Relaxed structures: Pnma P2O5(100) on F-43m GaAs(110)

2 cells of P2O5(100) on 3 of GaAs(110), with [001] along [1-1-2]; the film is strained by +0.1% and −2.5% in the plane and +1.1% along its normal. The learned potential PET-MAD placed the film on the substrate, for up to three pairs of terminations. DFT then relaxed up to 6 Å on each side of the interface, with the rest of the substrate held and the rest of the film rigid, and the same atoms of each slab alone.

The interface (36 As, 36 Ga, 80 O and 32 P atoms), relaxed in r2SCAN+rVV10:
184
Lattice="3.9949 5.6497 0 -7.9899 5.6497 0 0 0 57.6" pbc="T T F"
As -0.008 1.229 7.147
As -4.003 6.878 7.147
As -0.008 6.878 7.147
Ga -2.005 2.421 7.816
Ga -6 8.071 7.816
Ga -2.005 8.071 7.816
Ga -0.001 0.015 9.301
Ga -3.996 5.665 9.301
Ga -0.001 5.665 9.301
As -5.995 4.246 9.4
As -2 4.246 9.4
As 1.995 4.246 9.4
As -0.001 1.387 11.366
Ga -1.998 2.811 11.398
As -3.996 7.037 11.366
As -0.001 7.037 11.366
Ga -5.993 8.46 11.398
Ga -1.998 8.46 11.398
Ga 0 0 13.38
As -5.992 4.237 13.38
As -1.998 4.237 13.38
As 1.998 4.237 13.38
Ga -3.995 5.65 13.38
Ga 0 5.65 13.38
As 0 1.412 15.377
Ga -1.998 2.825 15.377
Ga 1.998 2.825 15.377
As -3.995 7.062 15.377
As 0 7.062 15.377
Ga -1.998 8.475 15.377
Ga 0 0 17.375
As -5.992 4.237 17.375
As -1.998 4.237 17.375
As 1.998 4.237 17.375
Ga -3.995 5.65 17.375
Ga 0 5.65 17.375
As 0 1.412 19.372
Ga -1.998 2.825 19.372
Ga 1.998 2.825 19.372
As -3.995 7.062 19.372
As 0 7.062 19.372
Ga -1.998 8.475 19.372
Ga 0 0 21.37
As -5.992 4.237 21.37
As -1.998 4.237 21.37
As 1.998 4.237 21.37
Ga -3.995 5.65 21.37
Ga 0 5.65 21.37
As 0 1.412 23.367
Ga -1.998 2.825 23.367
Ga 1.998 2.825 23.367
As -3.995 7.062 23.367
As 0 7.062 23.367
Ga -1.998 8.475 23.367
Ga -3.987 5.644 25.34
Ga -3.999 11.29 25.344
As -2.006 4.209 25.379
As 1.989 4.22 25.384
Ga -0.012 5.642 25.359
As -1.993 9.879 25.377
As -0.015 1.442 27.332
As -3.973 7.11 27.315
Ga -2.038 2.834 27.426
Ga 2.001 2.839 27.43
As -0.02 7.045 27.374
Ga -1.973 8.513 27.426
Ga -3.959 5.306 28.89
Ga -4.005 10.911 28.894
Ga -0.032 5.261 29.033
As -1.96 9.79 29.536
As -2.042 4.017 29.565
As 1.995 4.052 29.561
O -0.079 6 31.247
O -3.887 8.246 31.479
P 0.405 6.369 32.556
P -3.555 9.013 32.648
O 1.973 6.332 32.737
O -4.072 10.52 32.751
O 0.025 7.841 32.941
O -2.016 9.217 32.962
O -1.573 3.541 33.07
O -5.455 6.346 33.151
O -0.105 5.533 33.801
P 2.984 5.655 33.758
P -0.989 8.533 33.932
O -4.093 8.399 34.019
O -0.113 1.242 34.159
P -1.005 4.285 34.167
O -4.116 4.126 34.333
P -4.963 7.108 34.273
O 2.397 4.899 34.841
O -1.54 7.69 34.967
O -0.024 3.506 35.132
O -1.993 4.965 35.2
O -6.049 7.739 35.233
O -3.993 6.37 35.284
P 0.39 2.019 35.439
P -3.525 4.9 35.556
O -2.602 2.02 35.782
O -6.569 4.841 35.792
O 0.024 1.56 36.771
O -3.818 4.438 36.904
P 1.097 7.246 37.142
P -2.898 10.069 37.145
O 1.548 5.784 37.495
O -0.44 7.21 37.463
O -2.446 8.609 37.495
O -4.435 10.035 37.463
O -0.875 4.427 37.67
O -4.87 7.251 37.67
O -2.336 2.409 38.355
O -6.331 5.234 38.355
P 2.553 5.061 38.466
P -1.442 7.886 38.466
P -1.446 3.642 38.734
P -5.441 6.467 38.734
O 1.664 3.827 38.847
O -2.331 6.652 38.847
O 3.123 5.841 39.534
O -0.872 8.666 39.534
O -0.439 2.962 39.728
O -2.446 4.369 39.708
O -4.434 5.786 39.728
O -6.441 7.194 39.708
P 1.092 3.002 40.044
P -2.903 5.826 40.044
O 0.079 5.804 40.359
O -3.916 8.629 40.359
O 1.391 3.41 41.409
O -2.604 6.235 41.409
P 0.386 6.204 41.725
P -3.609 9.029 41.725
O 1.915 6.24 42.041
O -2.079 9.065 42.041
O -0.062 7.662 42.068
O -4.057 10.487 42.068
O -1.642 3.365 42.239
O -5.637 6.19 42.239
O -0.19 5.382 42.922
O -4.185 8.207 42.922
P 2.926 5.562 43.036
P -1.069 8.387 43.036
P -1.074 4.146 43.307
P -5.069 6.971 43.307
O -0.184 1.147 43.417
O -4.179 3.972 43.417
O 2.355 4.775 44.099
O -1.64 7.6 44.099
O -0.067 3.423 44.275
O -2.077 4.818 44.309
O -4.062 6.248 44.275
O -6.072 7.643 44.309
P 0.381 1.962 44.627
P -3.614 4.786 44.627
O -2.622 1.958 44.951
O -6.617 4.783 44.951
O 0.069 1.542 45.983
O -3.926 4.367 45.983
P 1.05 7.147 46.292
P -2.945 9.972 46.292
O 1.501 5.674 46.583
O -0.491 7.077 46.582
O -2.494 8.499 46.583
O -4.486 9.902 46.582
O -0.95 4.32 46.884
O -4.945 7.145 46.884
O -2.401 2.277 47.542
O -6.396 5.102 47.542
P 2.467 4.912 47.578
P -1.528 7.737 47.578
P -1.516 3.515 47.941
O 1.574 3.651 47.892
P -5.511 6.34 47.941
O -2.421 6.476 47.892
O 2.994 5.657 48.694
O -1.001 8.482 48.694
O -0.5 2.831 48.939
O -2.487 4.249 48.949
O -4.495 5.656 48.939
O -6.482 7.074 48.949
P 1.06 2.923 49.209
P -2.935 5.748 49.209
O 1.437 3.472 50.482
O -2.558 6.297 50.482

The strained slab of Pnma P2O5(100) alone (80 O and 32 P atoms), relaxed in r2SCAN+rVV10:
112
Lattice="3.9949 5.6497 0 -7.9899 5.6497 0 0 0 33.6" pbc="T T F"
O 0.021 5.713 7.212
O -3.969 8.535 7.212
P 0.408 6.264 8.48
P -3.587 9.089 8.481
O -0.042 7.764 8.728
O -2.025 9.175 8.736
O -4.03 10.589 8.747
O 1.968 6.357 8.754
O -1.525 3.525 9.002
O -5.523 6.353 9.003
P 2.986 5.675 9.75
P -1.01 8.498 9.736
O -0.105 5.534 9.799
O -4.104 8.362 9.8
O -4.122 4.086 10.146
P -0.997 4.272 10.116
P -4.993 7.098 10.117
O -0.126 1.263 10.155
O 2.424 4.877 10.816
O -1.574 7.698 10.797
O -0.029 3.512 11.11
O -2.039 4.923 11.112
O -4.026 6.33 11.106
O -6.031 7.753 11.116
P 0.419 2.037 11.407
P -3.581 4.855 11.403
O -2.598 2 11.699
O -6.595 4.827 11.7
O 0.097 1.579 12.749
O -3.905 4.392 12.744
P 1.09 7.23 13.057
P -2.905 10.055 13.057
O 1.542 5.769 13.408
O -0.446 7.195 13.376
O -2.453 8.594 13.408
O -4.441 10.02 13.376
O -0.881 4.412 13.583
O -4.876 7.237 13.583
O -2.342 2.394 14.268
O -6.337 5.219 14.268
P 2.546 5.046 14.379
P -1.448 7.871 14.379
P -1.452 3.627 14.647
P -5.447 6.452 14.647
O 1.657 3.812 14.76
O -2.338 6.637 14.76
O 3.117 5.826 15.447
O -0.878 8.651 15.447
O -0.445 2.947 15.641
O -2.453 4.354 15.621
O -4.44 5.771 15.641
O -6.448 7.179 15.621
P 1.085 2.987 15.957
P -2.909 5.812 15.957
O 0.073 5.789 16.272
O -3.922 8.614 16.272
O 1.384 3.395 17.322
O -2.611 6.22 17.322
P 0.38 6.189 17.638
P -3.615 9.014 17.638
O 1.909 6.225 17.954
O -0.068 7.647 17.981
O -2.086 9.05 17.954
O -4.063 10.472 17.981
O -1.648 3.35 18.151
O -5.643 6.175 18.151
O -0.196 5.367 18.835
O -4.191 8.192 18.835
P 2.919 5.547 18.949
P -1.076 8.372 18.949
P -1.081 4.131 19.22
P -5.076 6.956 19.22
O -0.19 1.132 19.33
O -4.185 3.957 19.33
O 2.349 4.761 20.012
O -1.646 7.585 20.012
O -0.073 3.408 20.188
O -2.084 4.803 20.222
O -4.068 6.233 20.188
O -6.079 7.628 20.222
P 0.375 1.947 20.54
P -3.62 4.771 20.54
O -2.628 1.943 20.864
O -6.623 4.768 20.864
O 0.062 1.527 21.896
O -3.933 4.352 21.896
P 1.043 7.132 22.205
P -2.952 9.957 22.205
O 1.495 5.659 22.496
O -0.497 7.062 22.495
O -2.5 8.484 22.496
O -4.492 9.887 22.495
O -0.957 4.305 22.797
O -4.951 7.13 22.797
O -2.407 2.262 23.455
P 2.46 4.897 23.491
O -6.402 5.087 23.455
P -1.535 7.722 23.491
O 1.568 3.636 23.805
O -2.427 6.461 23.805
P -1.523 3.5 23.855
P -5.518 6.325 23.855
O 2.987 5.642 24.607
O -1.008 8.467 24.607
O -0.507 2.816 24.852
O -2.494 4.234 24.862
O -4.502 5.641 24.852
O -6.489 7.059 24.862
P 1.053 2.908 25.121
P -2.942 5.733 25.121
O 1.43 3.457 26.395
O -2.565 6.282 26.395
